Relaxed structures from a DFT study of a vacancy of Si next to interstitial H in SiC (P63mc); 4H polytype, on the hexagonal site of Si

They can include metastable forms, forms that only their symmetry keeps from distorting, and reference structures, such as a clean host or a free molecule. Many lattices were held, and may come from another functional. Learned potentials proposed many of the starting structures, and made any amorphous part.

A supercell with the defect (80 C, 1 H and 79 Si atoms, charge -1, net moment 2 μB), relaxed in HSE06:
160
Lattice="-6.1558 10.6622 0 7.6948 -2.6655 -10.0772 -12.3116 -5.3311 0" pbc="T T T"
Si -4.618 -7.989 -10.07
Si -6.15 -5.337 -10.071
Si -0.005 -5.33 -10.076
Si -4.618 -2.674 -10.075
Si -1.54 -2.672 -10.076
Si -7.702 2.668 -10.075
Si 0.006 5.336 -10.075
C -2.944 -5.254 -8.252
C -6.276 -5.263 -8.249
C -7.695 -2.659 -8.187
C -4.617 -2.661 -8.186
C -1.537 -2.656 -8.185
C 1.537 -2.666 -8.188
C 4.613 -2.667 -8.189
C -9.228 -0.002 -8.187
C -6.154 0.001 -8.187
C -3.08 0.001 -8.186
C -0.002 0.002 -8.188
C 3.067 -0.004 -8.186
C -10.773 2.532 -8.248
C -7.691 2.664 -8.186
C -4.616 2.666 -8.186
C -1.54 2.663 -8.187
C 1.541 2.667 -8.188
C -6.145 5.329 -8.185
C -3.075 5.331 -8.187
C -0.007 5.326 -8.185
Si -6.143 -3.573 -7.56
Si -3.09 -3.563 -7.558
Si -0.004 -3.556 -7.561
Si -7.695 -0.888 -7.559
Si -4.619 -0.891 -7.559
Si -1.54 -0.887 -7.559
Si 1.536 -0.889 -7.561
Si 4.634 -0.889 -7.563
Si -9.245 1.8 -7.56
Si -6.159 1.777 -7.559
Si -3.079 1.776 -7.559
Si 0.002 1.779 -7.561
Si 3.082 1.774 -7.562
Si -7.708 4.438 -7.558
Si -4.614 4.443 -7.559
Si -1.538 4.441 -7.56
Si 1.539 4.449 -7.562
Si -3.075 7.11 -7.561
Si 0.009 7.126 -7.563
H -10.775 4.441 -6.646
C -7.696 -6.22 -5.661
C -9.234 -3.555 -5.665
C -6.156 -3.554 -5.66
C -3.081 -3.554 -5.66
C -10.774 -0.887 -5.665
C -7.696 -0.888 -5.662
C -4.619 -0.889 -5.662
C -1.541 -0.887 -5.663
C 1.536 -0.889 -5.664
C -12.313 1.778 -5.661
C -9.235 1.779 -5.66
C -6.158 1.777 -5.663
C -3.08 1.776 -5.664
C -0.001 1.778 -5.666
C -7.695 4.442 -5.659
C -4.617 4.442 -5.663
C -1.541 4.442 -5.664
C -6.158 7.108 -5.663
C -3.079 7.109 -5.665
C -10.773 4.444 -5.549
Si -6.161 -5.328 -5.026
Si -7.692 -2.667 -5.044
Si -4.618 -2.669 -5.04
Si -1.543 -2.666 -5.044
Si -9.234 0.005 -5.045
Si -6.157 0 -5.04
Si -3.08 0 -5.041
Si 0 0.001 -5.042
Si 3.08 -0.001 -5.044
Si -13.848 2.668 -5.042
Si -10.773 2.661 -5.026
Si -7.699 2.668 -5.041
Si -4.619 2.665 -5.042
Si -1.539 2.666 -5.042
Si 1.54 2.667 -5.043
Si -9.229 5.335 -5.025
Si -6.157 5.331 -5.042
Si -3.077 5.333 -5.043
Si 0 5.335 -5.044
Si -4.616 7.997 -5.043
C -9.234 -5.331 -3.152
C -10.772 -2.665 -3.155
C -7.694 -2.667 -3.153
C -12.312 -0.001 -3.152
C -9.234 0.001 -3.153
C -3.079 -0.001 -3.152
C 0 -0.001 -3.156
C -4.619 2.664 -3.154
C -1.54 2.665 -3.156
C -3.077 5.333 -3.155
C -7.696 7.996 -3.154
C -4.615 7.996 -3.155
C -4.617 -2.666 -3.148
C -6.156 -0.001 -3.149
C -13.851 2.665 -3.148
C -10.773 2.657 -3.134
C -7.695 2.666 -3.148
C -12.319 5.335 -3.134
C -9.226 5.335 -3.134
C -6.154 5.332 -3.15
Si -10.773 -4.442 -2.521
Si -7.698 -4.441 -2.513
Si -12.311 -1.777 -2.521
Si -9.23 -1.775 -2.525
Si -6.156 -1.778 -2.519
Si -3.076 -1.777 -2.519
Si -13.849 0.888 -2.52
Si -10.772 0.885 -2.513
Si -7.695 0.889 -2.519
Si -4.616 0.889 -2.52
Si -1.538 0.889 -2.52
Si -15.389 3.555 -2.52
Si -12.311 3.554 -2.515
Si -9.233 3.554 -2.515
Si -6.155 3.555 -2.519
Si -3.079 3.556 -2.525
Si -10.772 6.22 -2.515
Si -7.691 6.222 -2.513
Si -4.614 6.221 -2.52
Si -6.155 8.883 -2.525
C -10.772 -4.443 -0.633
C -12.311 -1.777 -0.633
C -9.228 -1.774 -0.64
C -6.154 -1.778 -0.623
C -13.848 0.888 -0.623
C -10.772 0.885 -0.619
C -7.694 0.889 -0.623
C -4.615 0.888 -0.624
C -1.539 0.888 -0.633
C -15.388 3.555 -0.623
C -12.311 3.554 -0.619
C -9.233 3.553 -0.619
C -6.155 3.554 -0.623
C -3.081 3.557 -0.643
C -13.853 6.221 -0.618
C -10.772 6.22 -0.619
C -7.691 6.221 -0.619
C -4.613 6.221 -0.624
C -9.231 8.886 -0.624
C -6.154 8.881 -0.642
Si -10.781 -2.671 0
Si -6.155 0 -0.001
Si -3.072 0.003 0
Si -13.853 2.664 0
Si -10.774 2.662 0.001
Si -7.694 2.665 0
Si -4.611 2.667 0
Si -12.314 5.331 0.001
Si -9.232 5.331 0
Si -6.153 5.332 0
Si -3.076 5.325 -0.001
Si -10.77 7.998 0
Si -4.621 8 -0.001

A supercell with the defect (80 C, 1 H and 79 Si atoms, charge -1), relaxed in HSE06:
160
Lattice="-6.1558 10.6622 0 7.6948 -2.6655 -10.0772 -12.3116 -5.3311 0" pbc="T T T"
Si -3.07 0.004 -10.074
Si -1.539 2.656 -10.076
Si 1.536 2.658 -10.075
Si 0.002 -0.004 -10.034
C 1.538 -2.854 -8.261
C 3.257 0.102 -8.263
C -6.141 -5.33 -8.187
C -3.075 -5.329 -8.188
C -7.69 -2.651 -8.187
C -4.62 -2.664 -8.189
C -1.544 -2.664 -8.19
C 4.621 -2.667 -8.185
C -9.238 0 -8.187
C -6.16 0.004 -8.189
C -3.09 -0.004 -8.186
C -0.064 0.034 -8.226
C -10.772 2.666 -8.187
C -7.698 2.662 -8.188
C -4.617 2.668 -8.189
C -1.539 2.674 -8.187
C 1.535 2.668 -8.188
C -6.165 5.321 -8.187
C -3.073 5.326 -8.188
C 0 5.333 -8.188
Si -4.61 -6.219 -7.559
Si -6.158 -3.552 -7.561
Si -3.075 -3.547 -7.563
Si -0.011 -3.547 -7.559
Si -7.696 -0.882 -7.56
Si -4.618 -0.885 -7.563
Si -1.495 -0.868 -7.577
Si 4.625 -0.898 -7.55
Si 0.008 1.724 -7.574
Si -9.236 1.774 -7.56
Si -6.155 1.779 -7.562
Si -3.072 1.772 -7.566
Si 3.066 1.789 -7.555
Si -7.697 4.439 -7.561
Si -4.618 4.446 -7.562
Si -1.537 4.435 -7.56
Si 1.533 4.437 -7.56
Si -3.073 7.114 -7.552
Si 0 7.106 -7.559
H 1.503 -0.862 -6.658
C -7.692 -6.221 -5.657
C -9.237 -3.553 -5.661
C -6.158 -3.554 -5.664
C -3.08 -3.552 -5.666
C -10.776 -0.889 -5.663
C -7.698 -0.887 -5.664
C -4.621 -0.888 -5.665
C -1.539 -0.887 -5.665
C -12.313 1.776 -5.663
C -9.236 1.776 -5.665
C -6.158 1.778 -5.666
C -3.08 1.777 -5.666
C -0.001 1.774 -5.665
C -10.772 4.443 -5.663
C -7.697 4.442 -5.665
C -4.619 4.444 -5.665
C -1.54 4.442 -5.663
C -6.159 7.109 -5.661
C -3.076 7.107 -5.658
C 1.545 -0.89 -5.56
Si -9.229 -5.328 -5.028
Si -6.155 -5.33 -5.04
Si -7.699 -2.665 -5.044
Si -4.616 -2.664 -5.045
Si -1.539 -2.657 -5.045
Si -9.237 0 -5.041
Si -6.156 0.002 -5.043
Si -3.074 -0.001 -5.048
Si -0.004 0.002 -5.033
Si -10.774 2.666 -5.041
Si -7.696 2.667 -5.042
Si -4.616 2.667 -5.044
Si -1.535 2.661 -5.048
Si 1.532 2.661 -5.044
Si -9.233 5.335 -5.042
Si -6.157 5.334 -5.043
Si -3.077 5.332 -5.044
Si -0.001 5.33 -5.041
Si -4.617 7.992 -5.031
Si -1.54 7.997 -5.037
C -10.774 -2.666 -3.15
C -7.697 -2.666 -3.155
C -4.616 -2.666 -3.156
C -12.313 0 -3.15
C -9.236 0 -3.153
C -6.158 0.001 -3.155
C -3.08 0.001 -3.153
C -10.775 2.665 -3.155
C -7.698 2.666 -3.157
C -4.618 2.667 -3.155
C -1.539 2.664 -3.154
C -9.234 5.334 -3.156
C -6.157 5.331 -3.152
C -3.079 5.332 -3.153
C -9.228 -5.327 -3.137
C -0.007 0.003 -3.137
C -13.851 2.666 -3.147
C -12.311 5.332 -3.15
C -7.696 7.997 -3.15
C -4.618 7.989 -3.139
Si -10.774 -4.443 -2.518
Si -7.692 -4.44 -2.515
Si -12.312 -1.778 -2.521
Si -9.234 -1.776 -2.521
Si -6.156 -1.779 -2.528
Si -3.078 -1.775 -2.521
Si -13.851 0.888 -2.52
Si -10.772 0.89 -2.519
Si -7.697 0.892 -2.519
Si -4.618 0.889 -2.524
Si -1.542 0.89 -2.517
Si -15.391 3.554 -2.517
Si -12.31 3.555 -2.519
Si -9.236 3.557 -2.521
Si -6.16 3.554 -2.519
Si -3.075 3.556 -2.528
Si -10.77 6.221 -2.52
Si -7.695 6.22 -2.52
Si -4.618 6.216 -2.515
Si -6.157 8.886 -2.518
C -10.773 -4.442 -0.62
C -12.311 -1.777 -0.624
C -9.233 -1.776 -0.625
C -6.155 -1.784 -0.643
C -13.85 0.89 -0.624
C -10.772 0.89 -0.625
C -7.698 0.892 -0.633
C -4.619 0.889 -0.631
C -1.542 0.89 -0.619
C -15.39 3.554 -0.621
C -12.311 3.555 -0.624
C -9.236 3.557 -0.643
C -6.16 3.555 -0.632
C -3.071 3.559 -0.64
C -13.849 6.221 -0.62
C -10.77 6.222 -0.625
C -7.694 6.22 -0.624
C -4.617 6.217 -0.621
C -9.234 8.888 -0.624
C -6.157 8.885 -0.621
Si -10.771 -2.664 -0.001
Si -7.693 -2.663 0
Si -12.31 0.002 -0.002
Si -9.228 0.004 0.001
Si -6.164 0.007 -0.011
Si -3.085 0.002 0
Si -0.003 0 -0.001
Si -13.85 2.666 -0.001
Si -4.628 2.666 -0.017
Si -1.542 2.667 -0.001
Si -15.39 5.331 -0.001
Si -12.309 5.332 -0.001
Si -3.079 5.329 -0.001
Si -10.776 7.998 -0.003
Si -7.698 7.994 -0.001
Si -4.619 7.994 0
